Relaxed structures from a DFT study of the reaction Hf-O-H* + HfCl4 → Hf-O-HfCl3* + HCl (next cycle's ligand exchange; following O-H* + HfCl4 → O-HfCl3* + HCl and then O-HfCl3* + H2O → O-HfCl2(OH)* + HCl and then O-HfCl2(OH)* + H2O → O-HfCl(OH)2* + HCl and then O-HfCl(OH)2* + H2O → O-Hf(OH)3* + HCl; the grafted Hf is bonded to one O and one OH of the surface) on α-cristobalite SiO2(101) with 4.9 single silanols per nm²

They can include metastable forms and reference structures, such as a clean host or a free molecule. Learned potentials proposed many of the starting structures, and made any amorphous part.

A slab (Cl3H17Hf2O67Si32), relaxed in r2SCAN+rVV10 with the first 40 atoms held:
121
Lattice="12.8567 0 0 -2.0524 12.6918 0 0 0 27.5" pbc="T T F"
H 7.08 2.814 6
H 3.353 5.987 6
H -0.375 9.16 6
H 8.755 12.333 6
H 1.73 0.184 6.474
H 10.859 3.357 6.474
H 7.132 6.53 6.474
H 3.405 9.703 6.474
O 5.86 1.102 7.332
O 2.133 4.275 7.332
O 11.262 7.448 7.332
O 7.535 10.621 7.332
Si 6.589 2.542 7.355
Si 2.862 5.715 7.355
Si -0.866 8.888 7.355
Si 8.264 12.061 7.355
Si 2.254 0.294 7.843
O 9.266 0.518 7.774
Si 11.383 3.467 7.843
O 5.539 3.691 7.774
Si 7.656 6.64 7.843
O 1.812 6.864 7.774
Si 3.929 9.813 7.843
O 10.942 10.037 7.774
O 0 2.816 7.898
O 9.129 5.989 7.898
O 5.402 9.162 7.898
O 1.675 12.335 7.898
Si 5.232 0.017 8.345
O 2.383 1.84 8.29
Si 1.505 3.19 8.345
O 11.512 5.013 8.29
Si 10.634 6.363 8.345
O 7.785 8.186 8.29
Si 6.907 9.536 8.345
O 4.058 11.358 8.29
O 7.806 2.577 8.414
O 4.078 5.75 8.414
O 0.351 8.923 8.414
O 9.48 12.096 8.414
Si 1.647 8.065 8.841
Si 10.779 11.237 8.848
Si 9.105 1.718 8.853
O 10.408 2.671 8.866
Si 5.378 4.895 8.856
O 6.682 5.847 8.863
O 2.952 9.019 8.866
O -0.775 12.192 8.863
O 5.266 0.664 9.828
O 1.503 3.81 9.84
O 10.654 7.002 9.825
O 6.973 10.168 9.827
O 1.421 7.462 10.318
O 10.578 10.639 10.331
O 8.904 1.135 10.351
O 5.191 4.35 10.366
O 5.581 8.437 11.215
O 1.76 11.665 11.174
Si 4.59 0.389 11.263
O 0.109 2.14 11.309
Si 0.888 3.559 11.313
O 9.306 5.28 11.265
Si 10.045 6.724 11.29
Si 6.355 9.854 11.276
O 5.293 11.035 11.618
O 3.606 1.585 11.676
O -0.123 4.755 11.705
O 8.994 7.894 11.664
Si 1.979 7.662 11.818
Si 11.104 10.831 11.85
Si 9.431 1.303 11.875
Si 5.704 4.521 11.896
O 3.447 7.011 11.952
O -0.281 10.182 12.022
O 10.891 0.657 12.065
O 7.184 3.905 12.069
O 2.133 9.233 12.174
O -1.612 12.391 12.225
O 9.533 2.852 12.298
Si 4.955 7.442 12.332
Si 1.254 10.585 12.275
O 5.768 0.334 12.391
Si 12.427 1.053 12.39
O 2.078 3.566 12.406
Si 8.726 4.251 12.379
O 5.804 6.069 12.356
O 11.23 6.768 12.381
O 7.492 9.884 12.416
Si 5.064 12.207 12.684
O 8.378 0.494 12.828
Si 3.398 2.735 12.814
O 4.693 3.701 12.849
Si -0.307 5.931 12.805
O 0.968 6.928 12.831
Si 8.831 9.04 12.805
O 10.078 10.066 12.826
O 5.067 8.289 13.716
O 1.533 11.242 13.727
O 12.512 1.628 13.897
O 8.87 4.919 13.855
O 4.7 11.435 14.137
H 0.507 1.915 14.241
H 9.752 4.922 14.245
H 5.076 10.539 14.235
O 3.083 2.099 14.262
O -0.542 5.263 14.261
O 8.711 8.399 14.28
H 8.365 7.505 14.356
H 4.622 7.947 14.506
H 3.776 1.661 14.786
H -0.285 5.806 15.018
Hf 2.725 11.385 15.236
O 4.929 0.562 15.794
O 3.544 9.7 15.817
Cl 3.214 6.587 15.879
Cl 0.013 7.949 16.15
H 5.371 1.126 16.43
O 1.375 10.597 16.602
H 0.423 10.732 16.633
Hf 2.251 8.592 16.751
Cl 2.682 8.545 19.034

A slab (Cl3H17Hf2O67Si32), relaxed in r2SCAN+rVV10 with the first 40 atoms held:
121
Lattice="12.8567 0 0 -2.0524 12.6918 0 0 0 27.5" pbc="T T F"
H 7.08 2.814 6
H 3.353 5.987 6
H -0.375 9.16 6
H 8.755 12.333 6
H 1.73 0.184 6.474
H 10.859 3.357 6.474
H 7.132 6.53 6.474
H 3.405 9.703 6.474
O 5.86 1.102 7.332
O 2.133 4.275 7.332
O 11.262 7.448 7.332
O 7.535 10.621 7.332
Si 6.589 2.542 7.355
Si 2.862 5.715 7.355
Si -0.866 8.888 7.355
Si 8.264 12.061 7.355
Si 2.254 0.294 7.843
O 9.266 0.518 7.774
Si 11.383 3.467 7.843
O 5.539 3.691 7.774
Si 7.656 6.64 7.843
O 1.812 6.864 7.774
Si 3.929 9.813 7.843
O 10.942 10.037 7.774
O 0 2.816 7.898
O 9.129 5.989 7.898
O 5.402 9.162 7.898
O 1.675 12.335 7.898
Si 5.232 0.017 8.345
O 2.383 1.84 8.29
Si 1.505 3.19 8.345
O 11.512 5.013 8.29
Si 10.634 6.363 8.345
O 7.785 8.186 8.29
Si 6.907 9.536 8.345
O 4.058 11.358 8.29
O 7.806 2.577 8.414
O 4.078 5.75 8.414
O 0.351 8.923 8.414
O 9.48 12.096 8.414
Si 1.647 8.064 8.842
Si 10.779 11.237 8.848
Si 9.105 1.718 8.852
O 10.408 2.672 8.867
Si 5.378 4.893 8.855
O 6.681 5.847 8.864
O 2.952 9.019 8.865
O -0.775 12.192 8.863
O 5.268 0.669 9.825
O 1.504 3.813 9.838
O 10.65 7 9.826
O 6.967 10.17 9.827
O 8.907 1.132 10.349
O 1.429 7.462 10.32
O 10.581 10.639 10.332
O 5.189 4.34 10.361
O 5.585 8.442 11.227
O 1.771 11.667 11.173
Si 4.593 0.395 11.261
O 0.114 2.148 11.313
Si 0.893 3.567 11.313
O 9.306 5.29 11.283
Si 10.048 6.732 11.297
Si 6.355 9.86 11.28
O 5.293 11.04 11.629
O 3.605 1.587 11.675
O -0.118 4.764 11.704
O 9.002 7.907 11.672
Si 1.99 7.663 11.82
Si -1.742 10.836 11.846
Si 9.442 1.305 11.869
Si 5.712 4.508 11.887
O 3.457 7.011 11.961
O -0.271 10.186 12.017
O 10.9 0.656 12.058
O 7.19 3.886 12.052
O 2.145 9.235 12.172
O -1.599 12.397 12.217
O 9.549 2.855 12.284
O 5.819 6.058 12.337
Si 4.969 7.431 12.335
Si 1.265 10.586 12.272
O 5.773 0.348 12.388
Si 12.435 1.055 12.388
O 2.085 3.577 12.403
Si 8.726 4.244 12.38
O 11.239 6.779 12.382
O 7.498 9.897 12.415
Si 5.069 12.222 12.686
O 8.387 0.502 12.827
Si 3.4 2.738 12.812
O 4.702 3.697 12.849
Si -0.299 5.939 12.806
O 0.978 6.933 12.836
Si 8.84 9.058 12.808
O 10.093 10.075 12.83
O 5.101 8.25 13.733
O 1.541 11.241 13.725
O 12.517 1.622 13.898
O 8.842 4.886 13.867
O 4.699 11.473 14.149
H 0.51 1.92 14.24
O 3.078 2.104 14.26
H 9.723 4.939 14.256
O -0.534 5.269 14.261
O 8.728 8.437 14.293
H 5.102 10.596 14.287
H 8.208 7.637 14.409
H 4.666 7.889 14.522
H 3.764 1.665 14.792
H -0.26 5.799 15.02
Hf 2.721 11.394 15.242
O 4.889 0.568 15.818
O 3.584 9.739 15.844
Cl 3.35 6.611 15.976
Cl 0.108 7.873 16.232
H 5.311 1.122 16.475
O 1.378 10.572 16.595
H 0.421 10.669 16.612
Hf 2.326 8.609 16.8
Cl 2.762 8.642 19.081

A slab (Cl3H17Hf2O67Si32), relaxed in r2SCAN+rVV10 with the first 40 atoms held:
121
Lattice="12.8567 0 0 -2.0524 12.6918 0 0 0 27.5" pbc="T T F"
H 7.08 2.814 6
H 3.353 5.987 6
H -0.375 9.16 6
H 8.755 12.333 6
H 1.73 0.184 6.474
H 10.859 3.357 6.474
H 7.132 6.53 6.474
H 3.405 9.703 6.474
O 5.86 1.102 7.332
O 2.133 4.275 7.332
O 11.262 7.448 7.332
O 7.535 10.621 7.332
Si 6.589 2.542 7.355
Si 2.862 5.715 7.355
Si -0.866 8.888 7.355
Si 8.264 12.061 7.355
Si 2.254 0.294 7.843
O 9.266 0.518 7.774
Si 11.383 3.467 7.843
O 5.539 3.691 7.774
Si 7.656 6.64 7.843
O 1.812 6.864 7.774
Si 3.929 9.813 7.843
O 10.942 10.037 7.774
O 0 2.816 7.898
O 9.129 5.989 7.898
O 5.402 9.162 7.898
O 1.675 12.335 7.898
Si 5.232 0.017 8.345
O 2.383 1.84 8.29
Si 1.505 3.19 8.345
O 11.512 5.013 8.29
Si 10.634 6.363 8.345
O 7.785 8.186 8.29
Si 6.907 9.536 8.345
O 4.058 11.358 8.29
O 7.806 2.577 8.414
O 4.078 5.75 8.414
O 0.351 8.923 8.414
O 9.48 12.096 8.414
Si 1.647 8.065 8.842
Si 10.779 11.237 8.848
Si 9.104 1.718 8.853
O 10.408 2.671 8.867
Si 5.378 4.895 8.856
O 6.682 5.847 8.863
O 2.953 9.018 8.866
O -0.775 12.192 8.863
O 5.267 0.664 9.828
O 1.504 3.808 9.841
O 10.655 7.001 9.825
O 6.975 10.167 9.827
O 1.42 7.463 10.318
O 10.577 10.641 10.332
O 8.9 1.135 10.35
O 5.192 4.35 10.366
O 5.585 8.433 11.214
O 1.763 11.661 11.171
Si 4.592 0.386 11.262
O 0.112 2.135 11.309
Si 0.891 3.554 11.315
O 9.311 5.276 11.265
Si 10.047 6.721 11.29
Si 6.357 9.851 11.275
O 5.293 11.03 11.617
O 3.607 1.581 11.677
O -0.121 4.749 11.709
O 8.994 7.888 11.666
Si 1.98 7.66 11.819
Si 9.43 1.3 11.873
Si 5.706 4.519 11.895
O 3.449 7.011 11.949
Si 11.103 10.83 11.85
O -0.281 10.182 12.019
O 10.89 0.653 12.056
O 7.186 3.904 12.067
O 2.132 9.231 12.179
O -1.614 12.389 12.233
O 9.533 2.848 12.3
Si 4.957 7.44 12.33
Si 1.254 10.584 12.274
O 5.769 0.331 12.391
Si 12.424 1.051 12.389
O 2.079 3.56 12.409
Si 8.728 4.248 12.378
O 5.805 6.066 12.358
O 11.233 6.766 12.38
O 7.493 9.882 12.416
Si 5.065 12.202 12.683
O 8.379 0.488 12.828
Si 3.402 2.73 12.815
O 4.695 3.698 12.847
Si -0.305 5.928 12.806
O 0.971 6.924 12.832
Si 8.832 9.036 12.806
O 10.08 10.06 12.826
O 5.067 8.288 13.714
O 1.532 11.244 13.724
O 12.495 1.631 13.895
O 8.87 4.916 13.854
O 4.7 11.428 14.135
H 0.483 1.933 14.242
H 9.753 4.92 14.244
H 5.075 10.53 14.228
O 3.093 2.093 14.265
O -0.543 5.263 14.263
O 8.711 8.398 14.282
H 8.365 7.504 14.359
H 4.619 7.949 14.504
H 3.788 1.661 14.789
H -0.289 5.807 15.02
Hf 2.726 11.371 15.233
O 4.932 0.539 15.816
O 3.545 9.685 15.811
Cl 3.214 6.573 15.864
Cl 0.015 7.92 16.177
H 5.365 1.084 16.475
O 1.373 10.572 16.592
H 0.421 10.705 16.624
Hf 2.257 8.575 16.751
Cl 2.708 8.544 19.028
